Relaxed structures: P21/m HfS3(001) on Ia-3 Tm2O3(110)

4 cells of HfS3(001) on 1 of Tm2O3(110), with [120] along [1-1-1]; the film is strained by +2.0% and +1.7% in the plane and −0.9% along its normal. The learned potential PET-MAD placed the film on the substrate, for up to three pairs of terminations. DFT then relaxed up to 6 Å on each side of the interface, with the rest of the substrate held and the rest of the film rigid, and the same atoms of each slab alone.

The interface (24 Hf, 60 O, 72 S and 40 Tm atoms), relaxed in r2SCAN+rVV10:
196
Lattice="8.9741 0 0 -2.9914 8.4608 0 0 0 57.6" pbc="T T F"
O 0.817 4.177 7.129
O 3.781 2.333 7.183
Tm 4.268 0.216 7.293
O 6.545 5.836 7.329
O 2.389 6.799 7.351
Tm 1.495 2.155 7.478
Tm 4.523 6.399 7.537
O 2.242 0.004 7.749
O 8.277 1.856 7.695
Tm -1.257 4.062 7.688
Tm 1.675 5.228 8.864
O 3.954 5.115 9.146
O 5.145 7.646 9.141
O 5.128 0.747 9.178
Tm -1.66 7.125 9.211
Tm 4.297 2.916 9.266
O 1.999 2.999 9.429
O 6.458 3.315 9.435
O -0.471 5.265 9.417
Tm 7.327 1.216 9.549
O 1.982 6.26 10.928
O -0.73 8.374 10.859
Tm 4.284 6.454 10.968
O -0.456 2.254 11.133
Tm -1.48 4.241 11.197
Tm 1.493 8.455 11.209
O 6.456 6.208 11.268
Tm 1.702 2.003 11.427
O 3.986 2.202 11.413
O 6.715 0.06 11.528
O 6.439 3.17 12.938
O 3.972 5.47 12.947
Tm -1.298 7.263 12.861
O -0.457 5.144 13.023
Tm 7.676 1.337 13.103
Tm 1.694 5.568 13.103
O 2.01 3.399 13.183
O 0.842 0.782 13.268
Tm 4.289 3.313 13.345
O 0.842 7.684 13.259
O 3.833 8.456 14.614
Tm 7.281 4.37 14.693
O -2.28 6.58 14.699
O 3.703 1.794 14.85
Tm 1.496 2.115 14.935
Tm 4.487 6.346 14.935
O -0.712 2.437 15.02
O 2.28 6.111 15.171
Tm 1.693 8.321 15.177
O 5.141 4.235 15.256
Tm 7.676 0.918 16.525
O 2.149 3.448 16.602
O -0.842 5.008 16.61
O 0.981 0.831 16.687
Tm 4.289 2.893 16.767
Tm -1.694 7.123 16.767
O 0.457 7.547 16.847
O 5.526 1.061 16.932
O 5.002 7.221 16.923
Tm 1.298 5.428 17.009
O 5.271 4.143 18.278
O 7.993 2.071 18.363
Tm 1.298 2.255 18.356
O 2.535 6.487 18.514
Tm 4.487 0 18.599
Tm -1.496 4.23 18.599
O 3.448 1.974 18.684
Tm 4.685 6.206 18.841
O -2.01 6.39 18.835
O 0.712 4.318 18.92
Tm 4.694 3.045 20.189
O 0.98 1.22 20.272
O 0.445 7.389 20.26
O 5.526 0.909 20.353
Tm 7.671 1.338 20.414
Tm 1.707 5.559 20.424
O 5.005 7.629 20.507
O 6.839 3.474 20.61
O 3.84 5.022 20.593
Tm -1.717 7.538 20.646
Tm 4.285 0.104 22.016
O 3.677 2.31 21.98
O 0.867 4.189 21.961
O 6.681 6.038 22.209
Tm 1.48 2.084 22.294
O 2.258 6.644 22.333
Tm 4.444 6.355 22.357
O 8.238 1.863 22.484
Tm -1.312 4.094 22.601
O -0.846 8.44 22.623
O 3.897 4.946 23.841
Tm 1.702 5.032 23.773
O 5.133 0.769 23.893
Tm 4.248 2.869 23.974
Tm -1.71 7.093 23.956
O 5.217 7.735 23.962
O 6.433 3.199 24.103
Tm 7.145 1.149 24.154
O 2.037 2.912 24.222
O -0.368 5.478 24.194
S 2.211 6.312 26.711
S -0.795 8.411 26.735
S 3.415 1.627 26.812
S 8.214 2.054 26.764
S 0.405 3.764 26.833
S 5.171 4.152 26.815
S 6.369 5.838 26.763
S 3.415 7.997 26.832
Hf 1.302 1.844 28.323
Hf 7.273 3.953 28.316
Hf 4.294 6.061 28.311
Hf 1.298 8.167 28.314
S 5.784 1.831 29.208
S 2.792 3.951 29.206
S -0.199 6.063 29.2
S 5.789 8.178 29.203
S 2.796 0.772 30.148
S 2.789 7.115 30.149
S -0.204 2.884 30.154
S 5.787 5.014 30.155
Hf 7.28 0.773 31.04
Hf 4.289 2.889 31.04
Hf 1.298 5.004 31.04
Hf -1.694 7.119 31.04
S 0.408 0.567 32.565
S 5.183 0.998 32.58
S 6.39 2.682 32.565
S 2.191 3.113 32.58
S 3.399 4.797 32.565
S -0.8 5.228 32.58
S 0.408 6.912 32.565
S 5.183 7.343 32.58
S 2.697 0.633 35.613
S 7.48 1.059 35.632
S -0.294 2.748 35.613
S 4.489 3.174 35.632
S 5.688 4.864 35.613
S 1.497 5.289 35.632
S 2.697 6.979 35.613
S -1.494 7.404 35.632
Hf 0.608 0.853 37.156
Hf 6.59 2.968 37.156
Hf 3.599 5.084 37.156
Hf 0.608 7.199 37.156
S 5.093 0.854 38.045
S 2.101 2.969 38.045
S -0.89 5.084 38.045
S 5.093 7.199 38.045
S 8.086 1.912 38.987
S 5.095 4.027 38.987
S 2.104 6.143 38.987
S -0.888 8.258 38.987
Hf 3.597 1.91 39.879
Hf 0.606 4.026 39.879
Hf 6.589 6.141 39.879
Hf 3.597 8.256 39.879
S 4.491 0.019 41.419
S 5.699 1.704 41.404
S 1.499 2.134 41.419
S 2.707 3.819 41.404
S -1.492 4.25 41.419
S -0.284 5.934 41.404
S 4.491 6.365 41.419
S 5.699 8.049 41.404
S 6.788 0.08 44.471
S 7.988 1.77 44.452
S 3.797 2.195 44.471
S 4.997 3.885 44.452
S 0.805 4.311 44.471
S 2.005 6 44.452
S -2.186 6.426 44.471
S -0.986 8.116 44.452
Hf 5.898 1.99 45.995
Hf 2.907 4.105 45.995
Hf -0.084 6.221 45.995
Hf 5.898 8.336 45.995
S 1.411 1.99 46.879
S 7.394 4.105 46.879
S 4.403 6.22 46.879
S 1.411 8.335 46.879
S 7.395 0.935 47.817
S 4.403 3.05 47.817
S 1.412 5.165 47.817
S -1.579 7.28 47.817
Hf 2.906 0.932 48.706
Hf -0.085 3.047 48.706
Hf 5.898 5.163 48.706
Hf 2.906 7.278 48.706
S 5.002 0.727 50.231
S 0.816 1.147 50.246
S 2.011 2.842 50.231
S 6.798 3.262 50.246
S -0.98 4.958 50.231
S 3.807 5.377 50.246
S 5.002 7.073 50.231
S 0.816 7.492 50.246

The strained slab of P21/m HfS3(001) alone (24 Hf and 72 S atoms), relaxed in r2SCAN+rVV10:
96
Lattice="8.9741 0 0 -2.9914 8.4608 0 0 0 38.4" pbc="T T F"
S 3.386 1.618 7.468
S 8.17 2.033 7.463
S 0.394 3.733 7.468
S 5.178 4.148 7.463
S 6.377 5.848 7.468
S 2.187 6.263 7.463
S 3.386 7.963 7.468
S -0.804 8.379 7.463
Hf 1.29 1.824 8.999
Hf 7.272 3.939 8.999
Hf 4.281 6.054 8.999
Hf 1.29 8.169 8.999
S 5.777 1.823 9.89
S 2.786 3.938 9.89
S -0.206 6.053 9.89
S 5.777 8.168 9.89
S 2.785 0.765 10.832
S -0.206 2.88 10.832
S 5.776 4.995 10.832
S 2.785 7.111 10.832
Hf 7.273 0.763 11.723
Hf 4.281 2.878 11.723
Hf 1.29 4.993 11.723
Hf -1.701 7.108 11.723
S 0.4 0.556 13.248
S 6.382 2.671 13.248
S 3.391 4.786 13.248
S 0.4 6.902 13.248
S 5.175 0.987 13.263
S 2.183 3.102 13.263
S -0.808 5.217 13.263
S 5.175 7.332 13.263
S 2.689 0.622 16.296
S 7.472 1.048 16.314
S -0.302 2.737 16.296
S 4.481 3.163 16.314
S 5.68 4.853 16.296
S 1.489 5.278 16.314
S 2.689 6.968 16.296
S -1.502 7.393 16.314
Hf 0.6 0.842 17.838
Hf 6.582 2.958 17.838
Hf 3.591 5.073 17.838
Hf 0.6 7.188 17.838
S 5.085 0.843 18.728
S 2.094 2.958 18.728
S -0.898 5.073 18.728
S 5.085 7.188 18.728
S 8.079 1.901 19.669
S 5.087 4.016 19.669
S 2.096 6.132 19.669
S -0.895 8.247 19.669
Hf 3.589 1.899 20.562
Hf 0.598 4.015 20.562
Hf 6.581 6.13 20.562
Hf 3.589 8.245 20.562
S 4.483 0.008 22.102
S 5.691 1.693 22.087
S 1.492 2.123 22.102
S 2.699 3.808 22.087
S 7.474 4.239 22.102
S -0.292 5.923 22.087
S 4.483 6.354 22.102
S 5.691 8.038 22.087
S 7.98 1.759 25.135
S 4.989 3.874 25.135
S 1.997 5.989 25.135
S -0.994 8.105 25.135
S 6.78 0.069 25.154
S 3.789 2.184 25.154
S 0.797 4.3 25.154
S -2.194 6.415 25.154
Hf 5.891 1.979 26.678
Hf 2.899 4.094 26.678
Hf -0.092 6.21 26.678
Hf 5.891 8.325 26.678
S 1.403 1.979 27.562
S 7.386 4.094 27.562
S 4.395 6.209 27.562
S 1.404 8.325 27.562
S 7.387 0.924 28.5
S 4.395 3.039 28.5
S 1.404 5.154 28.5
S -1.587 7.269 28.5
Hf 2.898 0.921 29.389
Hf -0.093 3.037 29.389
Hf 5.89 5.152 29.389
Hf 2.898 7.267 29.389
S 4.994 0.716 30.914
S 0.808 1.136 30.929
S 2.003 2.832 30.914
S 6.79 3.251 30.929
S -0.988 4.947 30.914
S 3.799 5.366 30.929
S 4.994 7.062 30.914
S 0.808 7.481 30.929

The interface (24 Hf, 60 O, 72 S and 40 Tm atoms), relaxed in r2SCAN+rVV10:
196
Lattice="8.9741 0 0 -2.9914 8.4608 0 0 0 57.6" pbc="T T F"
O 5.024 0.738 7.213
Tm 1.668 5.014 7.215
O 3.837 5.029 7.242
O 5.285 7.803 7.185
Tm 4.261 2.841 7.421
O -0.47 5.385 7.391
O 1.955 2.964 7.526
Tm -1.702 7.145 7.465
Tm 7.169 1.152 7.638
O 6.354 3.212 7.601
Tm 4.294 6.427 8.845
O -0.754 8.384 8.896
O 1.958 6.209 8.994
Tm -1.48 4.199 9.129
O -0.494 2.21 9.162
Tm 1.469 8.436 9.199
O 6.466 6.216 9.26
O 6.672 0.063 9.52
Tm 1.652 2.002 9.496
O 3.959 2.175 9.49
O 4.008 5.509 10.937
Tm -1.324 7.247 10.904
O 6.459 3.179 10.962
O -0.474 5.143 11.038
Tm 7.643 1.317 11.12
Tm 1.699 5.575 11.145
O 2.008 3.395 11.229
O 0.826 0.785 11.304
O 0.832 7.704 11.281
Tm 4.305 3.314 11.369
O 3.833 8.456 12.715
Tm 7.281 4.37 12.793
O -2.28 6.58 12.8
O 3.703 1.794 12.951
Tm 1.496 2.115 13.036
Tm 4.487 6.346 13.036
O -0.712 2.437 13.121
O 2.28 6.111 13.272
Tm 1.693 8.321 13.278
O 5.141 4.235 13.357
Tm 7.676 0.918 14.625
O 2.149 3.448 14.703
O -0.842 5.008 14.711
O 0.981 0.831 14.788
Tm 4.289 2.893 14.868
Tm -1.694 7.123 14.868
O 0.457 7.547 14.947
O 5.526 1.061 15.032
O 5.002 7.221 15.024
Tm 1.298 5.428 15.11
O 5.271 4.143 16.378
O 7.993 2.071 16.463
Tm 1.298 2.255 16.457
O 2.535 6.487 16.614
Tm 4.487 0 16.699
Tm -1.496 4.23 16.699
O 3.448 1.974 16.784
Tm 4.685 6.206 16.942
O -2.01 6.39 16.936
O 0.712 4.318 17.02
Tm 4.685 3.033 18.289
O 0.981 1.24 18.375
O 0.456 7.4 18.366
O 5.526 0.913 18.451
Tm 7.676 1.337 18.531
Tm 1.694 5.568 18.531
O 5.002 7.63 18.611
O 6.825 3.453 18.688
O 3.833 5.012 18.696
Tm -1.693 7.543 18.773
O 0.828 4.234 20.041
Tm 4.284 0.148 20.121
O 3.707 2.348 20.124
Tm 1.495 2.11 20.347
O 6.693 6.03 20.302
Tm 4.491 6.358 20.355
O 2.28 6.678 20.435
O 8.263 1.881 20.617
Tm -1.286 4.088 20.581
O -0.854 8.457 20.699
O 5.171 0.813 22.026
Tm 1.717 5.184 21.961
O 3.958 5.078 22.076
O 5.123 7.681 22.074
Tm 4.313 2.925 22.202
O 2.04 2.998 22.307
O 6.485 3.322 22.319
Tm -1.719 7.126 22.292
O -0.463 5.292 22.374
Tm 7.345 1.223 22.58
O 2.015 6.368 23.717
Tm 4.243 6.557 23.727
O -0.732 8.453 23.678
Tm 4.524 0.025 23.905
Tm -1.463 4.264 23.889
O -0.342 2.398 23.963
Tm 1.785 1.957 24.105
O 6.277 5.964 24.054
O 3.933 2.184 24.209
O 6.639 0.08 24.304
S 6.573 3.023 26.692
S 3.616 5.142 26.689
S -0.559 5.574 26.724
S 0.613 7.288 26.734
S 0.623 0.921 26.754
S 5.392 1.331 26.817
S 2.378 3.476 26.758
S 5.408 7.692 26.77
Hf 7.506 1.149 28.274
Hf 4.516 3.255 28.272
Hf 1.524 5.393 28.274
Hf -1.485 7.487 28.277
S 3.013 1.146 29.168
S 0.022 3.267 29.162
S 6.005 5.374 29.159
S 3.018 7.492 29.165
S 0.026 0.091 30.117
S 6.011 2.214 30.114
S 3.015 4.323 30.102
S 0.025 6.433 30.108
Hf 4.512 0.089 30.998
Hf 1.52 2.204 30.998
Hf -1.471 4.319 30.998
Hf 4.512 6.435 30.998
S 2.414 0.313 32.539
S 3.622 1.998 32.523
S -0.577 2.428 32.539
S 0.63 4.113 32.523
S 5.405 4.543 32.539
S 6.613 6.228 32.523
S 2.414 6.659 32.539
S 3.622 8.343 32.523
S 4.711 0.374 35.59
S 5.911 2.064 35.571
S 1.72 2.489 35.59
S 2.92 4.179 35.571
S -1.271 4.604 35.59
S -0.072 6.294 35.571
S 4.711 6.72 35.59
S 5.911 8.409 35.571
Hf 6.813 0.169 37.114
Hf 3.822 2.284 37.114
Hf 0.83 4.399 37.114
Hf -2.161 6.514 37.114
S 2.324 0.169 38.004
S -0.667 2.284 38.004
S 5.316 4.399 38.004
S 2.324 6.515 38.004
S 5.318 1.228 38.945
S 2.326 3.343 38.945
S -0.665 5.458 38.945
S 5.318 7.573 38.945
Hf 0.829 1.226 39.837
Hf 6.811 3.341 39.837
Hf 3.82 5.456 39.837
Hf 0.829 7.571 39.837
S 2.93 1.019 41.362
S 7.705 1.45 41.378
S -0.061 3.134 41.362
S 4.714 3.565 41.378
S 5.921 5.25 41.362
S 1.722 5.68 41.378
S 2.93 7.365 41.362
S -1.269 7.795 41.378
S 5.219 1.085 44.41
S 1.028 1.511 44.429
S 2.228 3.201 44.41
S 7.011 3.626 44.429
S -0.763 5.316 44.41
S 4.02 5.741 44.429
S 5.219 7.431 44.41
S 1.028 7.856 44.429
Hf 3.13 1.306 45.953
Hf 0.139 3.421 45.953
Hf 6.121 5.536 45.953
Hf 3.13 7.651 45.953
S 7.617 1.305 46.837
S 4.625 3.421 46.837
S 1.634 5.536 46.837
S -1.357 7.651 46.837
S 4.626 0.25 47.775
S 1.635 2.365 47.775
S -1.357 4.481 47.775
S 4.626 6.596 47.775
Hf 0.138 0.248 48.665
Hf 6.12 2.363 48.665
Hf 3.129 4.478 48.665
Hf 0.138 6.593 48.665
S 2.234 0.043 50.19
S 7.021 0.462 50.205
S -0.758 2.158 50.19
S 4.03 2.577 50.205
S 5.225 4.273 50.19
S 1.038 4.693 50.205
S 2.234 6.388 50.19
S -1.953 6.808 50.205
